Relaxed structures: Pt on CdZnTe2(110)

The contact is strained to fit the semiconductor's face, in one or more orientations, and the learned potential PET-MAD chose the terminations. DFT then relaxed each cell, with the semiconductor's middle held.

A periodic cell with two interfaces (Cd18Pt69Te39Zn22), relaxed in r2SCAN:
148
Lattice="4.4678 6.3763 0 -8.9355 6.3763 0 -4.0604 -1.2138 40.8358" pbc="T T T"
Zn -8.935 6.376 1.117
Zn -4.468 6.376 1.117
Zn 0 6.376 1.117
Te -6.702 7.841 1.117
Te -2.234 7.841 1.117
Te 2.234 7.841 1.117
Cd -2.234 3.188 3.351
Te -4.468 4.912 3.351
Te 0 4.912 3.351
Cd -6.702 9.565 3.351
Cd -2.234 9.565 3.351
Te -4.468 11.288 3.351
Te -2.234 1.465 5.585
Zn -8.935 6.376 5.585
Zn -4.468 6.376 5.585
Zn 0 6.376 5.585
Te -6.702 7.841 5.585
Te -2.234 7.841 5.585
Te -4.411 4.845 7.727
Te 0.001 4.866 7.746
Cd -2.259 9.628 7.773
Te -4.516 11.295 7.841
Cd -6.712 9.511 7.871
Cd -2.189 3.046 7.964
Zn -4.428 6.355 9.866
Zn 0.16 6.445 9.855
Te -2.183 7.801 9.929
Zn -9.072 6.404 10.079
Te -6.732 7.733 10.078
Te -2.237 1.577 10.357
Te -0.224 4.806 11.904
Cd -2.027 9.721 11.887
Te -4.421 5.083 12.143
Te -4.508 10.997 12.209
Cd -6.898 9.472 12.294
Cd -2.487 3.643 13.53
Zn 0.629 5.763 14.081
Te -9.147 7.631 14.121
Pt -5.793 11.538 14.531
Te -4.942 7.42 14.756
Pt -6.937 9.056 15.006
Te -5.553 3.03 15.088
Pt -2.493 1.278 15.325
Zn -7.892 4.599 15.299
Pt -0.652 3.427 15.503
Pt -3.276 3.718 16.312
Pt -5.602 5.447 16.303
Pt -8.003 6.939 16.385
Pt -3.242 8.481 16.378
Pt 1.09 5.306 16.458
Zn -1.085 6.822 16.703
Zn -5.515 10.159 16.75
Pt -3.346 6.101 17.825
Pt -10.091 6.181 17.832
Pt -5.556 7.724 17.797
Pt -7.845 9.313 17.799
Pt -3.357 1.362 17.896
Pt -5.549 2.983 17.855
Pt -1.146 4.514 17.888
Pt -7.812 4.561 17.887
Pt -7.803 6.958 19.212
Pt -1.105 2.147 19.28
Pt -3.338 3.738 19.28
Pt 1.126 5.338 19.277
Pt -5.564 5.355 19.32
Pt -1.144 6.939 19.339
Pt -3.344 8.524 19.288
Pt -5.569 10.099 19.305
Pt -3.356 1.356 20.72
Pt -5.588 2.946 20.743
Pt -7.813 4.539 20.723
Pt -1.118 4.534 20.746
Pt -10.037 6.145 20.695
Pt -5.567 7.732 20.718
Pt -7.823 9.33 20.701
Pt -3.337 6.128 20.761
Pt 1.127 5.345 22.131
Pt -7.818 6.93 22.11
Pt -1.132 2.14 22.158
Pt -3.37 3.717 22.207
Pt -5.586 5.321 22.168
Pt -1.123 6.934 22.199
Pt -3.347 8.536 22.203
Pt -5.588 10.145 22.153
Pt -5.578 7.736 23.545
Pt -3.358 1.318 23.622
Pt -5.585 2.938 23.646
Pt -1.126 4.53 23.566
Pt -7.809 4.553 23.606
Pt -10.032 6.143 23.578
Pt -3.373 6.12 23.636
Pt -7.804 9.308 23.554
Pt -1.131 2.122 24.995
Pt 1.144 5.348 25.001
Pt -7.789 6.912 25.018
Pt -1.125 6.909 25.039
Pt -3.393 3.697 25.096
Pt -5.582 5.296 25.061
Pt -3.335 8.561 25.063
Pt -5.503 10.219 25.066
Zn -9.977 6.179 26.297
Pt -7.784 9.377 26.276
Zn -5.709 2.852 26.359
Pt -5.554 7.82 26.409
Pt -1.011 4.575 26.463
Pt -3.293 1.185 26.568
Pt -7.785 4.672 26.643
Pt -3.41 6.19 26.578
Te -3.065 3.646 27.742
Zn -5.667 10.056 27.69
Pt -1.207 7.017 27.812
Pt -1.033 2.011 27.89
Te -5.744 5.645 28.019
Pt -3.404 8.646 27.999
Pt -7.58 7.381 28.193
Pt -8.053 10.082 28.79
Te -3.445 -0.132 28.938
Pt -9.687 5.901 28.898
Te -8.628 3.713 30.124
Cd -6.173 1.741 30.244
Cd -6.329 8.192 30.473
Cd -1.744 1.896 30.618
Te -4.075 3.542 30.972
Te -8.483 9.857 31.369
Te -6.203 6.646 32.914
Te -1.917 6.769 32.871
Zn -3.995 5.106 33.032
Te -10.766 6.646 32.99
Zn 0.304 5.365 33.155
Zn -8.479 5.496 33.374
Cd -6.294 1.974 35.251
Cd -1.827 1.974 35.251
Te -8.528 3.698 35.251
Te -4.06 3.698 35.251
Cd -6.294 8.351 35.251
Te -8.528 10.074 35.251
Zn -8.528 5.162 37.485
Zn -4.06 5.162 37.485
Zn 0.407 5.162 37.485
Te -10.762 6.627 37.485
Te -6.294 6.627 37.485
Te -1.827 6.627 37.485
Cd -6.294 1.974 39.719
Cd -1.827 1.974 39.719
Te -8.528 3.698 39.719
Te -4.06 3.698 39.719
Cd -6.294 8.351 39.719
Te -8.528 10.074 39.719

A periodic cell with two interfaces (Cd24Pt105Te52Zn28), relaxed in r2SCAN:
209
Lattice="-8.9355 0 0 -4.4678 -12.7527 0 1.3952 1.3272 42.6294" pbc="T T T"
Te -11.169 -11.288 1.117
Te -6.702 -11.288 1.117
Zn -8.936 -6.376 1.117
Zn -4.468 -6.376 1.117
Te -6.702 -4.912 1.117
Te -2.234 -4.912 1.117
Zn -4.468 0 1.117
Zn 0 0 1.117
Cd -11.169 -9.565 3.351
Cd -6.702 -9.565 3.351
Te -8.936 -7.841 3.351
Te -4.468 -7.841 3.351
Cd -6.702 -3.188 3.351
Cd -2.234 -3.188 3.351
Te -8.935 -1.465 3.351
Te -4.468 -1.465 3.351
Te -11.169 -11.288 5.585
Te -6.702 -11.288 5.585
Zn -8.935 -6.376 5.585
Zn -4.468 -6.376 5.585
Te -6.702 -4.912 5.585
Te -2.234 -4.912 5.585
Zn -4.468 0 5.585
Zn 0 0 5.585
Cd -11.179 -9.53 7.797
Te -8.86 -7.918 7.75
Te -4.5 -7.84 7.814
Cd -2.256 -3.131 7.761
Te -8.936 -1.46 7.801
Te -4.509 -1.459 7.798
Cd -6.636 -9.709 7.939
Cd -6.73 -3.258 7.905
Zn -8.776 -6.213 9.739
Te -2.254 -5.047 9.86
Zn -4.286 0.151 9.905
Te -11.151 -11.346 9.991
Zn -4.667 -6.314 10.027
Zn -0.107 0.07 9.995
Te -6.663 -11.134 10.34
Te -6.731 -4.723 10.284
Cd -11.547 -9.133 11.552
Cd -1.888 -3.013 11.623
Te -4.257 -1.554 12.075
Te -8.57 -1.528 12.124
Te -4.922 -7.858 12.186
Te -9.304 -7.622 12.179
Cd -6.03 -2.621 14.031
Cd -9.039 -9.304 14.355
Zn -3.274 -1.018 14.43
Zn -0.342 -0.745 14.489
Te -10.879 -12.212 14.591
Te -5.741 -10.533 14.575
Zn -3.972 -7.374 14.563
Zn -10.178 -6.693 14.553
Te -7.22 -5.709 14.607
Te -2.134 -3.9 14.558
Pt -3.883 -11.579 16.24
Pt -3.022 -5.664 16.243
Pt -9.194 -4.809 16.206
Pt -3.957 -3.035 16.189
Pt -7.439 -1.41 16.192
Pt -2.107 0.296 16.179
Pt -11.051 -8.221 16.309
Pt -8.342 -7.376 16.349
Pt -6.503 -3.909 16.321
Pt -1.163 -2.228 16.308
Pt -10.073 -10.657 16.447
Pt -7.435 -9.872 16.435
Pt -4.705 -9.008 16.39
Pt -5.586 -6.514 16.412
Pt -4.753 -0.49 16.362
Pt -2.033 -3.934 18.326
Pt -8.297 -3.056 18.319
Pt -5.626 -2.246 18.316
Pt -2.973 -1.365 18.299
Pt -0.303 -0.559 18.326
Pt -8.306 -11.582 18.442
Pt -5.61 -10.773 18.374
Pt -11.903 -9.874 18.44
Pt -9.203 -9.008 18.391
Pt -3.847 -7.314 18.359
Pt -10.118 -6.476 18.404
Pt -7.451 -5.606 18.379
Pt -4.691 -4.758 18.391
Pt -6.596 0.312 18.375
Pt -6.532 -8.182 18.459
Pt -1.151 -2.217 20.345
Pt -3.883 -11.602 20.402
Pt -10.132 -10.738 20.393
Pt -7.417 -9.893 20.416
Pt -4.735 -9.032 20.419
Pt -10.992 -8.171 20.401
Pt -8.315 -7.326 20.411
Pt -5.623 -6.464 20.38
Pt -2.938 -5.62 20.389
Pt -9.196 -4.758 20.369
Pt -6.502 -3.909 20.361
Pt -3.806 -3.063 20.355
Pt -7.424 -1.381 20.357
Pt -4.759 -0.534 20.353
Pt -2.074 0.302 20.377
Pt -7.405 -5.599 22.348
Pt -2.017 -3.891 22.347
Pt -5.615 -2.208 22.34
Pt -8.353 -11.589 22.377
Pt -5.663 -10.756 22.409
Pt -11.905 -9.878 22.396
Pt -9.216 -9.05 22.39
Pt -6.524 -8.176 22.377
Pt -3.846 -7.33 22.388
Pt -10.095 -6.479 22.371
Pt -4.717 -4.767 22.369
Pt -8.282 -3.057 22.367
Pt -2.949 -1.365 22.364
Pt -0.29 -0.534 22.384
Pt -6.564 0.315 22.382
Pt -8.301 -7.328 24.337
Pt -5.641 -6.47 24.347
Pt -2.94 -5.612 24.323
Pt -9.198 -4.763 24.332
Pt -6.518 -3.898 24.345
Pt -3.832 -3.047 24.328
Pt -3.887 -11.585 24.4
Pt -10.129 -10.747 24.398
Pt -7.452 -9.896 24.387
Pt -4.761 -9.037 24.381
Pt -10.979 -8.189 24.367
Pt -1.137 -2.197 24.371
Pt -7.415 -1.348 24.391
Pt -4.782 -0.519 24.363
Pt -2.094 0.321 24.399
Pt -6.53 -8.18 26.344
Pt -3.828 -7.305 26.337
Pt -10.075 -6.471 26.293
Pt -4.76 -4.753 26.283
Pt -2.052 -3.896 26.327
Pt -8.305 -3.058 26.338
Pt -2.99 -1.371 26.329
Pt -8.384 -11.607 26.437
Pt -5.696 -10.722 26.423
Pt -2.971 -9.883 26.358
Pt -9.176 -9.062 26.41
Pt -7.438 -5.621 26.369
Pt -5.656 -2.196 26.387
Pt -0.256 -0.527 26.446
Pt -6.582 0.356 26.48
Pt -11.038 -8.102 28.346
Pt -2.975 -5.608 28.297
Pt -2.129 0.249 28.349
Pt -4.657 -8.896 28.357
Pt -8.228 -7.309 28.358
Pt -5.615 -6.435 28.404
Pt -9.17 -4.824 28.419
Pt -6.622 -3.984 28.366
Pt -3.832 -3.07 28.362
Pt -1.126 -2.22 28.418
Pt -3.962 -11.547 28.546
Pt -10.183 -10.73 28.526
Pt -4.802 -0.525 28.503
Pt -7.518 -1.356 28.582
Pt -7.372 -9.918 28.667
Te -9.338 -8.847 30.11
Zn -3.835 -7.137 30.091
Zn -7.371 -5.692 30.122
Te -2.011 -3.976 30.094
Te -5.649 -2.429 30.11
Zn -3.74 0.91 30.229
Zn -6.693 0.55 30.259
Te -5.422 -10.179 30.418
Cd -0.617 -0.688 30.574
Te -2.964 -0.106 32.529
Te -3.18 -6.537 32.636
Cd -5.414 -8.247 32.688
Te -7.487 -6.336 32.675
Te -7.543 -0.109 32.655
Cd -9.757 -7.943 32.94
Cd -5.223 -1.647 33.018
Te -0.869 -3.356 34.605
Zn -7.508 -11.477 34.802
Te -9.733 -9.983 34.811
Zn -12.004 -11.378 34.856
Te -5.321 -9.989 34.855
Zn -2.932 -4.906 34.935
Te -5.304 -3.652 34.876
Zn -7.717 -4.87 34.95
Cd -9.774 -8.237 37.045
Cd -5.306 -8.237 37.045
Te -7.54 -6.514 37.045
Te -3.073 -6.514 37.045
Cd -5.306 -1.861 37.045
Cd -0.839 -1.861 37.045
Te -7.54 -0.137 37.045
Te -3.073 -0.137 37.045
Zn -12.008 -11.425 39.279
Zn -7.54 -11.425 39.279
Te -9.774 -9.961 39.279
Te -5.306 -9.961 39.279
Zn -7.54 -5.049 39.279
Zn -3.073 -5.049 39.279
Te -5.306 -3.585 39.279
Te -0.839 -3.585 39.279
Cd -9.774 -8.237 41.513
Cd -5.306 -8.237 41.513
Te -7.54 -6.514 41.513
Te -3.073 -6.514 41.513
Cd -5.306 -1.861 41.513
Cd -0.839 -1.861 41.513
Te -7.54 -0.137 41.513
Te -3.073 -0.137 41.513

A periodic cell with two interfaces (Cd19Pt80Te40Zn22), relaxed in r2SCAN:
161
Lattice="4.4678 6.3763 0 -8.9355 6.3763 0 2.7968 -3.1972 44.162" pbc="T T T"
Zn 0 0 1.117
Zn -4.468 6.376 1.117
Zn 0 6.376 1.117
Te -6.702 7.841 1.117
Te -2.234 7.841 1.117
Te 2.234 7.841 1.117
Cd -2.234 3.188 3.351
Cd 2.234 3.188 3.351
Te -4.468 4.912 3.351
Te 0 4.912 3.351
Cd -2.234 9.564 3.351
Te -4.468 11.288 3.351
Zn 0 0 5.585
Te -2.234 1.465 5.585
Zn -4.468 6.376 5.585
Zn 0 6.376 5.585
Te -6.702 7.841 5.585
Te -2.234 7.841 5.585
Cd -2.247 3.239 7.767
Cd 2.245 3.189 7.824
Te -4.469 4.929 7.831
Te 0.007 4.921 7.789
Te -4.439 11.253 7.79
Cd -2.202 9.48 7.918
Te -2.25 1.469 9.947
Zn -0.118 6.583 9.871
Zn -0.011 -0.07 10.024
Zn -4.237 6.446 10.039
Te -6.63 7.693 9.956
Te -2.202 8.057 10.321
Cd 2.507 3.214 11.913
Te 0.09 4.738 11.88
Cd -2.33 3.291 12.058
Te -4.432 5.115 12.44
Te 4.211 5.3 12.419
Cd -6.881 4.784 13.887
Te -2.313 1.594 14.421
Zn 0.114 4.872 14.409
Pt -2.643 5.25 14.43
Te -2.182 7.919 14.402
Te 1.837 1.897 14.663
Pt -0.386 1.478 16.202
Pt -2.764 3.295 16.323
Zn -4.89 4.817 16.32
Pt -7.089 6.214 16.268
Pt -0.43 8.05 16.319
Pt -2.758 9.8 16.256
Pt 1.478 3.846 16.358
Zn 3.978 4.874 16.431
Zn 1.621 6.408 16.521
Pt -5.243 8.51 16.478
Pt -0.911 5.262 16.564
Pt -3.16 6.85 16.569
Pt 1.172 1.685 18.409
Pt -1.067 3.276 18.516
Pt -3.305 4.906 18.476
Pt 5.6 4.975 18.548
Pt -5.504 6.512 18.517
Pt 3.338 6.547 18.485
Pt 1.115 8.145 18.515
Pt -1.096 9.771 18.526
Pt -3.564 8.455 18.64
Pt 3.12 3.641 18.679
Pt 0.884 5.165 18.657
Pt -1.32 6.827 18.717
Pt 0.551 0.248 20.69
Pt -1.682 1.829 20.7
Pt 2.808 1.786 20.706
Pt 0.581 3.348 20.693
Pt -3.912 3.444 20.7
Pt -6.14 5.036 20.71
Pt -1.667 4.991 20.706
Pt -3.88 6.606 20.706
Pt 4.853 3.586 20.813
Pt 2.616 5.189 20.795
Pt 0.401 6.781 20.797
Pt -1.832 8.389 20.83
Pt 2.301 0.274 22.907
Pt 0.06 1.854 22.931
Pt 2.309 3.417 22.901
Pt -2.18 3.454 22.893
Pt 0.068 4.993 22.873
Pt -4.407 5.063 22.912
Pt 4.417 5.22 22.927
Pt -2.156 6.625 22.908
Pt 2.154 6.779 22.907
Pt -2.293 9.978 22.935
Pt -4.392 8.212 22.953
Pt -0.058 8.386 22.955
Pt 2.685 5.158 25.025
Pt 0.438 6.7 25.037
Pt 2.774 1.847 25.105
Pt -1.68 1.857 25.099
Pt -3.908 3.46 25.143
Pt 0.557 3.453 25.116
Pt 4.923 3.57 25.071
Pt -1.694 5.027 25.064
Pt -6.134 5.068 25.109
Pt -3.921 6.629 25.133
Pt -1.785 8.336 25.066
Pt 0.568 0.285 25.171
Pt -3.355 1.763 27.238
Pt 3.211 3.584 27.154
Pt 0.976 5.165 27.227
Pt -1.251 6.741 27.186
Pt -3.451 8.351 27.217
Pt 1.15 -1.354 27.311
Pt -1.093 0.229 27.295
Pt -5.569 3.427 27.285
Pt -1.139 3.418 27.268
Pt -3.351 5.028 27.315
Pt -5.608 6.638 27.311
Pt 1.089 1.906 27.376
Zn 3.938 4.84 29.25
Pt 3.712 2.107 29.364
Pt -2.791 3.087 29.438
Pt -0.663 5.224 29.4
Zn -0.522 8.087 29.373
Pt 1.679 0.326 29.473
Zn -0.532 1.829 29.46
Pt 1.514 3.711 29.518
Pt 1.762 6.687 29.546
Pt -2.902 6.838 29.469
Pt -4.859 4.917 29.551
Pt -2.656 9.729 29.584
Te -2.547 4.87 31.211
Pt -0.327 -0.152 31.331
Te -3.775 8.297 31.422
Te 2.196 -1.259 31.464
Cd 1.766 2.056 31.636
Te 1.737 5.266 31.724
Te -1.636 2.041 33.953
Cd 0.176 -0.116 34.052
Te -1.578 8.217 34.091
Te 2.614 1.54 34.309
Cd 0.705 6.645 34.301
Cd -3.81 6.694 34.603
Zn -1.619 3.125 36.321
Te 4.976 4.621 36.304
Te 0.565 4.694 36.311
Zn -1.697 9.539 36.349
Zn 2.742 3.205 36.388
Te -3.894 4.591 36.38
Cd 0.563 -0.009 38.577
Te -1.671 1.715 38.577
Te 2.797 1.715 38.577
Cd -3.905 6.367 38.577
Cd 0.563 6.367 38.577
Te -1.671 8.091 38.577
Zn -1.671 3.179 40.811
Zn 2.797 3.179 40.811
Te -3.905 4.644 40.811
Te 0.563 4.644 40.811
Te 5.031 4.644 40.811
Zn -1.671 9.555 40.811
Cd 0.563 -0.009 43.045
Te -1.671 1.715 43.045
Te 2.797 1.715 43.045
Cd -3.905 6.367 43.045
Cd 0.563 6.367 43.045
Te -1.671 8.091 43.045
